Relaxed structures: amorphous SiO2/HfO2 with an oxide layer of 50% Ba and 50% Gd

Each slab has the added oxide between SiO2 below and HfO2 above. Learned potentials melted, quenched and relaxed it. DFT then relaxed only its middle, for up to 12 steps.

A slab (Ba4Gd4Hf24O106Si24), relaxed in r2SCAN:
162
Lattice="10.5 0 0 0 10.5 0 0 0 29" pbc="T T F"
O 5.556 5.339 5.015
O 2.915 6.08 5.042
O 4.749 7.971 5.136
O 3.831 10.454 5.054
O 6.627 9.704 5.158
O 1.243 9.675 5.289
Si 4.431 6.442 5.521
O 7.293 3.114 5.567
O 9.223 9.119 5.557
Si 5.069 9.499 5.594
O 1.045 4.351 5.676
O 0.517 7.113 5.674
Si 2.395 0.167 5.853
O 1.891 1.73 5.907
Si 1.555 5.878 5.931
O 9.864 2.401 5.979
Si 6.113 4.17 6.013
Si 0.204 8.68 6.066
Si 7.862 9.688 6.235
Si 0.844 2.901 6.412
Si 8.362 2.306 6.545
O 4.822 3.277 6.486
O 8.015 0.734 6.724
O 4.457 6.346 7.135
O 5.171 9.845 7.193
O 2.683 10.059 7.339
O 6.718 4.893 7.352
O 1.917 5.953 7.513
O 7.599 8.615 7.45
O 0.293 8.938 7.673
O 8.348 3.036 8.015
O 0.941 3.118 8.025
Si 4.509 2.993 8.065
Si 3.371 5.82 8.197
Si 4.021 10.445 8.175
O 3.85 1.557 8.264
Si 7.117 3.914 8.596
O 3.652 4.265 8.615
O 5.863 2.969 8.979
Si 7.493 8.382 9.079
Si 10.268 9.147 9.183
O 3.703 6.752 9.488
O 9.082 8.031 9.471
O 9.565 0.064 9.597
O 6.367 7.321 9.575
Si 1.09 2.815 9.661
O 3.648 9.992 9.693
O 7.84 4.69 9.782
O 1.585 1.249 9.855
O 7.16 9.77 9.891
O 10.022 3 10.149
O 1.141 9.076 10.083
Si 5.108 6.714 10.478
Si 2.191 10.355 10.457
O 1.964 3.803 10.561
Si 9.132 4.233 10.627
Si 8.354 0.035 10.713
O 5.22 5.231 10.992
O 9.939 5.551 11.07
O 7.848 1.484 11.214
Ba 1.83 6.605 11.31
O 4.635 7.718 11.698
Ba 4.131 3.193 12.017
O 8.892 9.693 12.006
O 2.367 10.398 12.029
O 8.465 3.853 12.111
Si 7.848 2.364 12.604
O 6.579 9.041 12.864
Hf 9.462 5.631 13.062
O 6.381 2.466 13.216
Si 5.27 8.078 13.208
O 8.628 7.364 13.291
Si 8.147 8.917 13.253
O 0.798 5.893 13.46
O 8.932 1.827 13.665
O 5.687 6.787 14.022
O 4.338 9.133 14.013
Gd 2.415 10.07 14.221
O 3.316 1.845 14.681
O 9.18 4.521 14.669
O 8.328 9.603 14.704
O 1.033 8.492 14.901
Ba 5.946 0.617 15.039
Hf 9.874 2.671 15.203
O 0.651 0.956 15.461
O 1.119 3.606 15.694
Ba 7.036 5.66 15.717
Gd 0.989 6.08 15.672
Gd 10.062 9.339 16.065
Hf 2.212 1.997 16.27
O 2.895 6.524 16.258
O 9.386 7.092 16.421
O 3.114 0.044 16.577
O 8.736 2.595 16.75
O 5.786 1.171 17.907
O 5.684 5.33 17.921
Gd 3.994 6.782 17.984
O 0.572 2.092 18.062
O 5.151 8.801 18.143
Hf 4.152 0.057 18.235
O 3.323 2.157 18.232
O 0.295 5.195 18.159
O 0.034 8.603 18.193
O 8.29 5.119 18.273
Hf 9.443 6.823 18.378
Hf 9.42 3.439 18.451
O 3.122 4.787 18.622
Si 3.659 3.406 19.249
O 7.688 7.239 19.302
O 2.445 10.308 19.389
O 7.748 3.072 19.549
Hf 6.658 5.246 19.54
O 2.356 7.108 19.522
O 7.643 10.231 19.561
Hf 6.66 1.395 19.682
Hf 1.312 1.545 19.782
Hf 1.467 5.245 19.806
Hf 6.387 8.681 19.769
Hf 1.161 8.753 19.785
O 5.109 3.405 20.01
O 10.458 3.424 20.224
O 5.332 6.838 20.214
O 10.452 6.855 20.234
O 5.111 10.474 20.225
O 0.077 10.485 20.286
O 2.469 3.257 20.352
O 1.112 1.645 21.854
O 6.362 1.645 21.852
O 1.113 5.146 21.856
O 6.363 5.147 21.853
O 1.116 8.64 21.858
O 6.364 8.643 21.854
O 9.085 1.644 22.046
O 3.835 1.653 22.047
O 9.086 5.148 22.05
O 3.834 5.156 22.049
O 9.087 8.645 22.049
O 3.835 8.651 22.049
Hf 4.95 3.404 22.335
Hf 10.2 3.397 22.336
Hf 4.953 6.902 22.338
Hf 10.204 6.897 22.341
Hf 4.951 10.401 22.335
Hf 10.201 10.396 22.336
Hf 7.613 1.645 23.436
Hf 2.365 1.651 23.438
Hf 7.616 5.146 23.439
Hf 2.365 5.152 23.441
Hf 2.368 8.649 23.442
Hf 7.616 8.645 23.439
O 1.069 3.402 23.811
O 6.319 3.4 23.81
O 1.074 6.896 23.817
O 6.324 6.897 23.812
O 1.07 10.401 23.811
O 6.318 10.399 23.81
O 3.511 3.403 23.862
O 8.76 3.394 23.859
O 3.517 6.904 23.868
O 8.765 6.897 23.866
O 3.511 10.403 23.86
O 8.761 10.395 23.86

A slab (Ba4Gd4Hf24O106Si24), relaxed in r2SCAN:
162
Lattice="10.5 0 0 0 10.5 0 0 0 29" pbc="T T F"
O 7.792 6.409 5.093
O 9.318 0.576 5.207
O 6.5 4.325 5.246
O 5.131 6.697 5.201
O 0.735 9.336 5.231
O 4.4 3.028 5.283
O 9.634 3.344 5.377
O 7.236 1.981 5.532
O 1.735 3.892 5.468
O 2.828 7.731 5.49
O 10.344 5.91 5.584
Si 6.416 5.857 5.668
Si 5.953 2.95 5.848
O 9.013 8.357 5.846
Si 8.843 1.992 5.867
Si 9.833 9.723 5.943
Si 0.259 4.372 5.987
Si 9.035 6.769 6.048
Si 2.049 9.017 6.088
Si 3.193 3.701 6.196
O 2.794 10.474 6.196
Si 3.943 6.858 6.303
O 3.531 5.275 6.677
O 3.059 2.506 7.319
O 6.294 5.914 7.297
O 9.304 1.963 7.436
O 5.747 2.725 7.437
Si 2.815 0.906 7.548
O 4.352 7.884 7.54
O 9.842 10.011 7.543
O 0.318 4.396 7.615
O 8.743 6.346 7.621
O 1.593 8.544 7.571
O 1.346 0.961 8.239
Si 10.226 0.905 8.27
O 3.918 0.04 8.433
Si 7.461 5.685 8.399
O 7.516 4.09 8.716
Si 4.193 8.925 8.776
Si 6.117 3.273 8.882
Si 0.627 4.882 9.107
O 1.095 6.426 9.053
Si 1.484 7.981 9.088
O 4.97 4.319 9.406
O 1.941 4.064 9.595
O 7.133 6.589 9.714
O 2.955 8.379 9.673
O 5.499 8.725 9.693
O 10.072 1.032 9.898
O 6.236 2.134 9.998
O 0.443 8.671 10.106
O 9.955 4.5 10.172
Si 6.102 7.49 10.627
Si 4.857 4.769 10.96
O 2.02 1.962 11.102
Si 2.122 3.619 11.128
O 4.917 6.383 11.067
Si 0.535 1.22 11.231
O 8.239 3.075 11.312
Si 6.739 2.596 11.528
Si 9.698 3.751 11.677
O 3.512 4.197 11.674
O 5.987 4.045 11.848
Si 0.686 8.679 11.75
O 6.553 8.189 11.966
O 0.82 10.322 11.981
O 1 4.269 12.096
O 10.229 2.204 12.209
O 1.97 7.859 12.27
O 6.342 1.358 12.439
Ba 4.058 0.048 12.484
O 9.939 8.066 12.551
Ba 8.148 10.045 12.652
O 9.275 4.791 12.877
Gd 0.817 6.316 13.421
Ba 4.985 6.796 13.984
Si 8.282 4.801 14.205
O 7.518 6.211 14.216
O 7.376 3.474 14.405
O 4.628 9.235 14.461
O 4.421 1.941 14.81
O 2.36 5.766 14.962
O 8.081 9.656 15.156
O 1.948 0.317 15.294
O 0.377 7.416 15.267
O 9.438 4.903 15.399
Ba 2.084 3.04 15.577
Gd 8.718 7.587 15.592
Hf 5.953 2.857 15.68
O 5.115 4.71 15.789
Gd 4.195 0.058 16
O 6.309 1.021 16.539
Hf 1.743 6.744 16.596
Hf 0.812 10.365 16.803
Hf 7.871 10.326 16.959
O 9.583 1.056 17.236
O 7.74 6.387 17.164
O 9.672 8.986 17.206
O 7.354 3.456 17.34
O 3.843 7.087 17.346
Hf 8.932 4.753 17.383
O 1.867 8.687 17.355
O 4.113 2.93 17.499
Hf 4.346 5.027 17.532
O 1.777 1.407 17.691
O 2.33 5.059 17.76
O 6.992 8.804 17.81
O 0.07 6.401 17.884
O 10.428 3.627 18.131
O 3.88 10.319 18.481
O 5.742 5.22 18.892
Hf 10.456 8.34 18.943
Hf 3.524 8.391 18.891
Hf 3.462 1.73 19.013
Hf 10.455 1.724 19.034
Hf 7.039 7.02 18.956
O 0.448 10.243 19.073
Hf 6.965 3.551 19.326
O 8.295 5.097 19.297
Gd 0.934 5.011 19.509
O 8.641 2.374 19.732
O 1.789 7.628 19.709
O 5.225 7.794 19.688
O 8.731 7.831 19.743
O 5.237 2.506 19.754
O 1.754 2.676 19.792
O 3.476 1.102 21.366
O 6.977 1.103 21.367
O 10.479 1.101 21.366
O 3.48 6.354 21.358
O 6.981 6.353 21.359
O 10.479 6.353 21.358
O 3.476 3.628 21.553
O 6.978 3.629 21.555
O 10.479 3.628 21.556
O 3.484 8.881 21.554
O 6.982 8.882 21.552
O 10.479 8.88 21.555
Hf 1.727 2.511 21.848
Hf 5.226 2.513 21.845
Hf 8.727 2.513 21.847
Hf 1.731 7.765 21.838
Hf 5.232 7.765 21.839
Hf 8.729 7.764 21.841
Hf 3.478 5.101 22.941
Hf 6.979 5.101 22.943
Hf 10.48 5.1 22.943
Hf 3.482 10.348 22.948
Hf 6.981 10.349 22.949
Hf 10.479 10.348 22.949
O 1.727 1.141 23.324
O 5.224 1.145 23.321
O 8.731 1.143 23.321
O 1.728 6.393 23.311
O 5.229 6.396 23.313
O 8.732 6.394 23.315
O 1.729 3.951 23.372
O 5.227 3.955 23.367
O 8.728 3.953 23.37
O 1.732 9.199 23.368
O 5.234 9.202 23.37
O 8.727 9.2 23.373

A slab (Ba4Gd4Hf24O106Si24), relaxed in r2SCAN:
162
Lattice="10.5 0 0 0 10.5 0 0 0 30" pbc="T T F"
O 3.676 7.601 5.464
O 3.082 10.198 5.598
O 5.307 5.463 5.679
O 2.122 2.226 5.761
O 2.661 4.949 5.754
O 0.123 4.007 5.956
O 5.762 9.239 5.971
Si 3.829 6.07 6.061
Si 4.127 9.036 6.143
O 0.396 0.261 6.189
O 7.866 4.524 6.213
O 7.292 7.121 6.204
Si 1.979 0.696 6.336
O 8.884 2.026 6.314
Si 1.704 3.715 6.317
O 8.358 9.813 6.268
Si 9.169 3.607 6.638
Si 6.698 5.622 6.56
Si 7.172 8.71 6.637
Si 9.377 0.523 6.766
O 3.804 6.419 7.644
O 4.008 9.13 7.76
O 2.336 0.606 7.931
O 1.901 3.538 7.92
O 6.119 5.39 8.112
O 9.402 3.874 8.223
O 7.287 8.563 8.271
O 9.405 0.626 8.393
O 8.967 6.445 8.507
Si 4.685 5.792 8.835
Si 3.455 10.267 8.755
Si 9.754 5.168 9.128
O 0.86 5.498 9.18
Si 8.414 7.812 9.181
O 4.608 0.813 9.278
Si 2.047 4.388 9.314
O 3.624 4.735 9.435
O 9.696 8.633 9.697
Si 9.408 1.311 9.845
O 0.382 1.946 9.964
O 4.936 6.889 9.992
O 8.238 2.396 10.101
O 2.841 9.501 10.084
O 7.697 7.254 10.545
O 9.36 4.813 10.626
Si 4.468 1.444 10.782
O 1.773 3.782 10.843
O 2.83 1.447 10.88
O 4.816 3.015 11.01
O 9.381 0.249 11.07
Si 1.458 2.198 11.112
Si 8.346 3.659 11.157
O 6.921 4.433 11.212
Si 9.827 9.217 11.209
Si 4.737 7.007 11.588
Si 2.467 9.126 11.621
O 0.838 8.879 11.706
O 5.17 0.582 11.902
Si 5.559 4.062 11.993
O 3.337 7.772 11.965
O 4.703 5.47 12.185
Si 7.622 7.424 12.169
O 5.974 7.785 12.322
O 8.795 8.624 12.328
O 8.943 3.144 12.522
O 0.953 1.73 12.595
O 2.664 10.15 12.894
O 5.872 3.408 13.428
O 7.92 6.451 13.386
Si 1.865 0.884 13.713
Ba 1.425 4.523 13.725
Gd 5.019 1.288 13.952
O 2.919 1.986 14.217
Gd 7.991 2.944 14.409
O 7.089 0.996 14.692
O 1.137 0.198 14.989
O 3.232 5.66 14.997
Ba 5.601 6.438 15.01
Ba 9.759 8.577 15.032
O 9.888 3.619 15.358
O 0.366 6.132 15.575
O 4.875 10.368 15.736
O 7.276 4.595 15.992
O 5.235 2.821 16.394
Hf 9.296 5.292 16.385
Hf 6.612 0.461 16.605
O 7.984 9.582 16.628
Gd 2.895 9.888 16.575
Gd 2.318 6.24 16.772
O 7.793 2.293 16.89
O 8.421 7.042 16.876
O 1.218 8.353 16.913
Si 6.632 3.447 17.001
O 4.05 7.769 17.077
Ba 0.153 2.08 17.271
O 2.81 1.279 17.886
O 9.854 4.596 18.122
O 2.974 4.285 18.227
O 5.862 1.383 18.304
Hf 4.231 2.61 18.34
Hf 8.028 8.379 18.329
O 6.084 4.135 18.38
O 6.205 9.498 18.419
O 9.745 9.718 18.492
O 2.752 9.296 18.796
Hf 4.697 8.173 18.941
Hf 0.783 8.35 18.864
O 1.547 6.524 19.148
O 6.543 7.048 19.055
O 9.538 7.261 19.396
O 0.793 1.364 19.788
Hf 2.56 0.406 20.024
Hf 6.232 0.404 20.034
O 7.98 1.467 19.962
Hf 2.726 5.158 20.031
Hf 6.085 5.343 20.019
Hf 9.776 5.365 19.967
O 4.25 6.535 19.95
O 4.226 1.531 20.115
Hf 9.549 0.354 20.162
O 4.478 4.122 20.535
O 7.966 4.649 20.465
O 4.592 9.463 20.544
O 7.886 9.459 20.476
O 0.918 4.33 20.572
O 0.921 9.43 20.59
O 2.686 0.183 22.171
O 6.186 0.186 22.165
O 9.677 0.185 22.167
O 2.688 5.435 22.175
O 6.19 5.438 22.177
O 9.679 5.436 22.179
O 2.69 2.906 22.364
O 6.187 2.909 22.369
O 9.685 2.909 22.367
O 2.689 8.156 22.367
O 6.192 8.155 22.37
O 9.688 8.156 22.367
Hf 0.939 4.023 22.656
Hf 4.439 4.022 22.658
Hf 7.936 4.026 22.661
Hf 0.938 9.271 22.652
Hf 4.441 9.27 22.651
Hf 7.938 9.272 22.651
Hf 2.688 1.433 23.754
Hf 6.187 1.432 23.754
Hf 9.684 1.435 23.753
Hf 2.689 6.686 23.759
Hf 6.19 6.685 23.763
Hf 9.688 6.686 23.763
O 0.931 0.138 24.123
O 4.44 0.136 24.124
O 7.933 0.139 24.125
O 0.939 5.389 24.131
O 4.439 5.388 24.133
O 7.936 5.389 24.141
O 0.939 2.579 24.176
O 4.436 2.578 24.183
O 7.936 2.581 24.183
O 0.939 7.831 24.181
O 4.439 7.83 24.181
O 7.941 7.834 24.185

A slab (Ba4Gd4Hf24O106Si24), relaxed in r2SCAN:
162
Lattice="10.5 0 0 0 10.5 0 0 0 30" pbc="T T F"
O 2.317 4.683 5.428
O 4.77 3.497 5.622
O 10.159 4.002 5.591
O 4.715 6.122 5.699
O 7.372 3.883 5.981
Si 3.841 4.795 6.021
O 1.594 2.268 6.202
Si 1.159 3.825 6.217
O 6.919 7.622 6.233
O 6.469 1.469 6.454
Si 6.066 3.047 6.505
Si 8.874 3.632 6.543
O 2.811 0.039 6.575
O 8.157 9.908 6.575
Si 5.41 7.195 6.709
O 8.982 2.022 6.836
O 4.389 8.449 6.777
O 9.612 7.793 6.989
Si 7.846 0.887 7.132
Si 8.081 8.376 7.117
Si 2.26 1.358 7.351
Si 3.17 9.232 7.468
O 3.602 4.779 7.62
O 1.856 8.238 7.635
O 1.033 4.197 7.804
O 8.996 4.578 7.865
O 5.712 3.369 8.077
Si 0.318 7.854 8.11
O 3.384 2.216 8.163
O 5.585 6.609 8.224
O 1.217 0.791 8.454
Si 4.162 3.597 8.562
O 7.768 0.681 8.717
Si 10.361 4.846 8.718
O 7.567 8.204 8.676
O 3.718 9.927 8.844
O 0.245 6.421 8.884
O 10.392 9.069 9.086
Si 6.383 7.415 9.401
Si 0.606 10.402 9.649
Si 7.43 1.548 10.067
O 8.205 2.961 10.109
O 4.115 3.832 10.144
O 5.576 8.618 10.109
O 10.423 4.196 10.19
Si 4.043 9.097 10.262
O 5.871 1.84 10.405
O 6.937 6.357 10.449
O 10.127 0.747 10.602
O 1.71 9.876 10.669
O 3.266 7.764 10.805
Si 9.227 3.697 11.142
Si 5.09 3.089 11.228
O 3.984 10.248 11.447
O 7.856 0.795 11.508
O 6.153 4.202 11.717
Si 7.049 5.523 11.816
O 8.599 4.982 11.908
Si 9.446 1.015 12.046
Si 2.405 10.255 12.082
O 9.653 2.623 12.287
Si 2.823 7.349 12.387
O 4.451 2.413 12.487
O 1.67 6.292 12.599
Gd 5.798 0.433 12.727
O 1.961 1.014 12.873
O 2.406 8.868 12.978
O 6.785 6.408 13.11
O 4.176 6.814 13.16
O 5.805 8.877 13.216
O 9.649 0.13 13.337
Si 5.602 7.398 13.789
Ba 2.591 3.95 13.893
Ba 9.935 6.638 14.192
O 5.392 0.904 14.706
O 8.632 8.855 15.015
Si 9.331 10.305 14.972
Ba 2.903 0.083 15.183
O 5.715 7.199 15.366
O 8.296 0.984 15.458
O 0.58 4.93 15.712
O 0.203 10.26 15.825
O 2.271 2.467 15.861
O 1.18 7.595 15.935
Hf 6.463 1.119 16.319
O 3.543 5.257 16.314
O 7.952 5.88 16.309
O 6.16 3.059 16.691
Gd 5.823 5.348 16.819
Gd 7.586 7.986 16.82
Hf 1.807 5.845 16.912
Ba 9.181 3.65 17.066
O 5.93 9.767 17.091
Hf 0.762 8.89 17.315
O 4.314 1.427 17.51
O 2.592 9.749 17.635
Hf 2.528 2.558 17.711
O 9.458 8.487 18.095
O 7.309 1.311 18.317
O 0.978 1.454 18.293
O 6.055 7.112 18.306
O 1.668 4.346 18.397
Hf 4.44 10.055 18.38
O 1.586 7.299 18.464
Hf 5.733 2.623 18.847
O 6.887 4.298 18.763
O 3.922 3.416 19.19
O 5.289 0.716 19.741
O 9.353 2.908 19.791
O 9.137 5.992 19.903
O 4.058 8.709 19.855
Hf 0.101 1.459 20.008
Hf 5.558 7.324 20.141
O 9.228 10.489 20.073
Hf 7.327 0.569 20.244
O 3.869 6.109 20.21
Hf 2.571 4.423 20.327
Hf 2.37 7.672 20.262
Hf 8.082 4.465 20.352
Gd 9.379 8.099 20.396
O 1.065 9.124 20.734
O 6.811 9.107 20.651
O 6.757 2.517 20.766
O 1.514 2.64 20.827
O 6.628 5.879 20.93
O 1.376 5.969 20.866
O 2.714 0.695 22.446
O 2.708 7.704 22.449
O 7.965 0.688 22.454
O 2.712 4.196 22.451
O 7.963 4.193 22.454
O 7.96 7.692 22.453
O 0.188 0.696 22.641
O 5.439 0.694 22.647
O 0.187 4.197 22.642
O 5.439 4.195 22.648
O 0.183 7.697 22.642
O 5.434 7.695 22.645
Hf 1.304 2.446 22.932
Hf 6.554 2.444 22.94
Hf 1.301 5.948 22.933
Hf 6.551 5.947 22.939
Hf 1.303 9.446 22.93
Hf 6.553 9.444 22.938
Hf 3.967 0.693 24.032
Hf 9.222 0.692 24.034
Hf 3.967 4.194 24.035
Hf 9.219 4.193 24.035
Hf 3.964 7.696 24.033
Hf 9.217 7.694 24.035
O 2.675 2.447 24.403
O 7.928 2.446 24.41
O 7.926 5.947 24.408
O 2.672 5.95 24.404
O 7.926 9.444 24.411
O 2.675 9.451 24.404
O 5.116 2.444 24.461
O 10.368 2.443 24.455
O 5.112 5.945 24.461
O 10.366 5.945 24.458
O 5.115 9.443 24.46
O 10.368 9.445 24.457

A slab (Ba4Gd4Hf24O106Si24), relaxed in r2SCAN:
162
Lattice="10.5 0 0 0 10.5 0 0 0 30" pbc="T T F"
O 1.498 8.148 5.413
O 4.139 8.991 5.542
O 9.318 9.075 5.514
O 3.448 6.298 5.832
O 6.758 9.815 5.782
Si 2.994 7.885 6.016
Si 0.307 8.926 6.204
O 0.81 10.486 6.307
Si 8.231 9.89 6.441
Si 5.265 9.789 6.468
O 5.073 0.924 6.643
O 8.931 0.849 6.832
O 4.364 3.748 6.873
O 0.397 2.699 7.085
Si 3.603 5.219 7.093
Si 0.012 1.104 7.195
Si 4.455 2.186 7.48
O 2.082 4.79 7.524
O 2.825 8.132 7.623
O 10.45 8.149 7.622
O 2.952 1.601 7.678
O 5.263 8.869 7.846
O 8.076 9.159 7.874
Si 1.056 3.74 8.194
O 4.382 6.175 8.201
O 8.307 6.559 8.293
Si 4.171 7.804 8.482
Si 9.045 8.014 8.452
O 0.596 0.721 8.693
O 5.297 2.321 8.879
Si 2.056 1.378 9.011
O 6.665 4.502 8.994
O 10.365 4.466 9
O 7.901 2.051 9.105
O 1.786 2.928 9.41
Si 7.51 5.791 9.437
Si 6.678 2.946 9.484
O 9.16 8.395 10.022
O 3.968 7.96 10.055
O 2.747 0.542 10.208
O 6.503 6.773 10.254
Ba 7.355 0.062 10.434
O 8.737 5.664 10.512
Si 9.959 4.582 10.574
O 6.587 3.016 11.158
O 5.157 0.194 11.346
O 0.757 5.06 11.374
O 9.136 3.499 11.478
Si 3.607 0.208 11.587
Si 3.767 7.761 11.648
Si 9.326 8.221 11.64
Si 6.642 6.733 11.883
O 0.196 7.503 11.938
O 2.691 6.651 12.103
Si 7.645 3.746 12.159
O 3.215 9.18 12.201
O 9.396 9.742 12.201
O 7.903 7.694 12.275
Si 1.13 6.248 12.424
O 5.205 7.339 12.375
O 6.978 5.246 12.458
O 3.088 1.156 12.796
O 0.473 1.027 13.237
O 7.83 3.149 13.63
Si 9.898 10.379 13.633
Si 1.909 1.497 13.88
O 0.785 5.952 13.925
O 8.54 0.607 14.227
O 2.044 3.03 14.283
O 10.458 9.322 14.693
Si 8.296 2.139 14.826
Ba 3.457 8.665 15.221
O 2.149 0.62 15.252
Gd 0.726 4.35 15.528
O 9.657 2.522 15.613
O 6.98 2.045 15.75
Ba 4.171 2.095 16.144
O 2.196 6.409 16.112
O 9.621 5.728 16.188
Gd 0.176 7.544 16.19
Ba 7.238 5.355 16.454
Gd 0.411 0.322 16.821
O 5.052 6.951 16.831
O 5.369 9.636 16.789
Gd 7.184 0.214 17
O 1.698 9.08 17.134
O 9.04 9.377 17.145
O 2.199 3.941 17.195
O 5.092 4.161 17.256
Hf 3.562 5.61 17.305
Hf 5.311 8.304 18.377
O 0.695 1.783 18.51
O 6.581 1.718 18.608
O 7.255 7.189 18.582
O 3.343 7.187 18.653
O 0.117 7.332 18.706
O 3.67 2.146 18.838
O 7.481 4.312 19.045
O 7.023 9.652 19.011
O 10.332 4.333 19.111
O 3.727 9.689 19.058
O 0.13 9.869 19.075
Hf 1.891 3.334 19.163
Hf 5.39 3.348 19.221
O 3.608 4.692 19.199
Hf 1.901 8.716 19.15
Hf 8.88 8.686 19.154
Si 8.905 3.747 19.698
O 8.93 2.192 20.155
O 5.342 7.265 20.29
Hf 6.946 0.712 20.404
Hf 3.685 0.763 20.425
Hf 0.211 0.89 20.383
Hf 0.151 6.126 20.4
Hf 7.084 6.158 20.365
Hf 3.593 6.193 20.512
O 8.862 7.246 20.621
O 1.891 2.036 20.732
O 1.835 7.299 20.678
O 5.356 2.065 20.777
O 1.764 4.782 20.828
O 5.502 4.787 20.826
O 1.886 10.038 20.844
O 8.828 10.122 20.809
O 8.857 4.779 20.98
O 5.372 10.088 20.977
O 0.122 0.716 22.547
O 3.607 0.708 22.541
O 7.127 0.711 22.547
O 0.124 5.965 22.542
O 3.624 5.961 22.545
O 7.106 5.964 22.547
O 0.118 3.442 22.744
O 3.617 3.432 22.728
O 7.112 3.438 22.734
O 0.122 8.688 22.734
O 3.621 8.684 22.736
O 7.124 8.688 22.744
Hf 1.87 4.555 23.025
Hf 5.362 4.557 23.029
Hf 8.865 4.553 23.027
Hf 1.871 9.806 23.027
Hf 5.37 9.799 23.026
Hf 8.874 9.807 23.033
Hf 0.119 1.969 24.131
Hf 3.615 1.968 24.123
Hf 7.115 1.971 24.125
Hf 0.122 7.221 24.125
Hf 3.62 7.218 24.129
Hf 7.119 7.217 24.131
O 1.866 0.677 24.503
O 5.365 0.677 24.489
O 8.872 0.679 24.504
O 1.872 5.928 24.497
O 5.365 5.926 24.507
O 8.867 5.928 24.493
O 1.872 3.12 24.553
O 5.362 3.118 24.553
O 8.861 3.119 24.553
O 1.87 8.37 24.555
O 5.369 8.368 24.556
O 8.875 8.368 24.556

A slab (Ba4Gd4Hf24O106Si24), relaxed in r2SCAN:
162
Lattice="10.5 0 0 0 10.5 0 0 0 30" pbc="T T F"
O 9.98 6.447 5.42
O 8.835 9.25 5.44
O 8.344 1.584 5.847
O 1.002 4.284 5.766
Si 9.176 7.733 6.058
O 4.013 0.08 6.221
O 3.7 4.014 6.183
O 8.813 4.104 6.161
O 5.351 8.254 6.214
O 2.123 1.965 6.286
Si 10.143 5.045 6.26
O 7.734 7.048 6.25
Si 8.335 0.041 6.369
O 6.27 3.27 6.432
Si 2.203 3.553 6.591
O 1.362 9.98 6.645
Si 7.845 2.907 6.682
O 6.756 10.362 6.709
O 5.545 5.747 6.801
Si 5.262 9.753 6.837
Si 2.582 0.539 6.874
Si 6.294 7.138 6.931
Si 5.084 4.227 7
O 10.095 8.07 7.355
O 9.394 0.018 7.624
Si 0.196 9.522 7.71
O 10.331 5.324 7.862
O 1.98 3.914 8.18
O 7.871 2.614 8.297
O 4.989 9.603 8.424
O 2.798 0.661 8.473
O 6.611 7.559 8.479
O 4.756 4.007 8.569
Si 0.583 4.335 8.909
O 10.26 2.956 9.082
O 0.914 9.46 9.159
Si 6.24 8.961 9.366
Si 8.858 2.374 9.474
O 7.517 9.854 9.578
Si 2.089 10.459 9.716
Si 4.692 3.441 10.131
O 0.822 5.056 10.306
O 3.262 2.792 10.479
O 1.337 1.034 10.631
O 5.864 2.355 10.552
O 3.028 9.544 10.554
O 3.515 6.947 10.829
O 5.457 8.637 10.779
O 8.402 2.006 10.915
O 4.922 4.723 11.102
Si 3.931 8.457 11.259
Ba 9.591 9.65 11.264
Si 2.253 2.077 11.581
Si 6.871 1.865 11.746
Si 1.048 4.739 11.936
Si 3.971 5.782 11.87
O 1.085 3.116 11.994
O 6.865 0.385 12.336
O 2.59 5.149 12.42
O 7.844 8.369 12.388
O 2.98 1.293 12.718
O 10.466 5.427 12.82
O 6.884 2.984 12.909
O 3.547 8.59 12.854
O 4.888 6.442 13.066
Si 7.161 9.495 13.282
Ba 7.96 5.992 13.355
O 0.185 9.711 13.437
Si 4.601 7.862 13.922
O 5.748 8.986 13.891
Gd 1.977 0.123 14.366
O 8.793 2.174 14.491
Si 7.336 2.854 14.524
O 8.062 9.864 14.538
O 9.531 6.923 15.151
Hf 9.922 8.95 15.154
O 1.34 2.094 15.332
O 7.483 4.299 15.258
Ba 1.46 5.734 15.422
O 4.093 7.576 15.385
O 6.192 2.238 15.492
O 1.364 8.524 15.59
O 6.777 7.006 15.799
Hf 9.931 2.078 16.123
O 10.248 0.135 16.223
O 3.161 0.236 16.209
Ba 6.3 10.357 16.594
O 10.288 3.918 16.835
Hf 8.448 6.776 16.863
Hf 2.528 2.036 17.031
O 8.868 8.663 17.016
Hf 6.686 3.557 17.125
O 2.635 3.991 17.102
Hf 5.277 6.903 17.142
O 5.376 4.933 17.387
Gd 2.724 8.824 17.364
O 8.201 2.031 17.497
O 3.212 6.655 17.598
O 8.213 4.867 17.835
O 4.291 1.831 18.042
O 4.991 8.661 18.026
O 0.844 1.595 18.123
O 10.296 6.183 18.141
Si 9.942 4.515 18.324
O 7.108 6.965 18.472
Gd 9.796 10.095 18.47
Hf 2.744 5.157 18.821
O 1.084 8.779 18.818
O 7.528 10.462 18.922
O 0.947 4.18 19.166
O 6.55 3.413 19.266
O 9.247 3.487 19.531
Hf 7.689 1.779 19.695
O 3.917 4.085 19.84
Hf 7.413 5.275 19.815
Hf 0.26 7.34 19.94
Hf 4.246 2.209 19.98
Hf 0.574 2.397 20.021
Gd 6.97 8.578 20.05
O 9.177 8.585 19.962
O 2.03 6.344 20.335
O 9.519 1.098 20.384
O 2.368 1.471 20.391
O 5.872 1.129 20.51
O 9.159 6.037 20.501
O 5.967 6.301 20.542
O 0.551 2.371 22.099
O 4.05 2.369 22.102
O 7.554 2.374 22.104
O 0.556 7.62 22.111
O 4.065 7.623 22.11
O 7.561 7.625 22.114
O 0.556 5.099 22.297
O 4.056 5.1 22.297
O 7.556 5.101 22.304
O 0.556 10.346 22.293
O 4.056 10.347 22.299
O 7.557 10.351 22.306
Hf 2.305 0.965 22.584
Hf 5.805 0.965 22.59
Hf 9.307 0.966 22.587
Hf 2.307 6.216 22.592
Hf 5.808 6.217 22.596
Hf 9.308 6.219 22.597
Hf 0.554 3.629 23.682
Hf 4.053 3.63 23.683
Hf 7.555 3.63 23.688
Hf 0.558 8.883 23.689
Hf 4.058 8.881 23.691
Hf 7.558 8.883 23.695
O 2.303 2.34 24.052
O 5.803 2.34 24.058
O 9.305 2.341 24.056
O 2.305 4.779 24.113
O 5.802 4.779 24.119
O 9.307 4.78 24.117
O 2.31 7.591 24.061
O 5.808 7.593 24.066
O 9.308 7.592 24.069
O 2.304 10.033 24.115
O 5.804 10.033 24.12
O 9.311 10.034 24.117
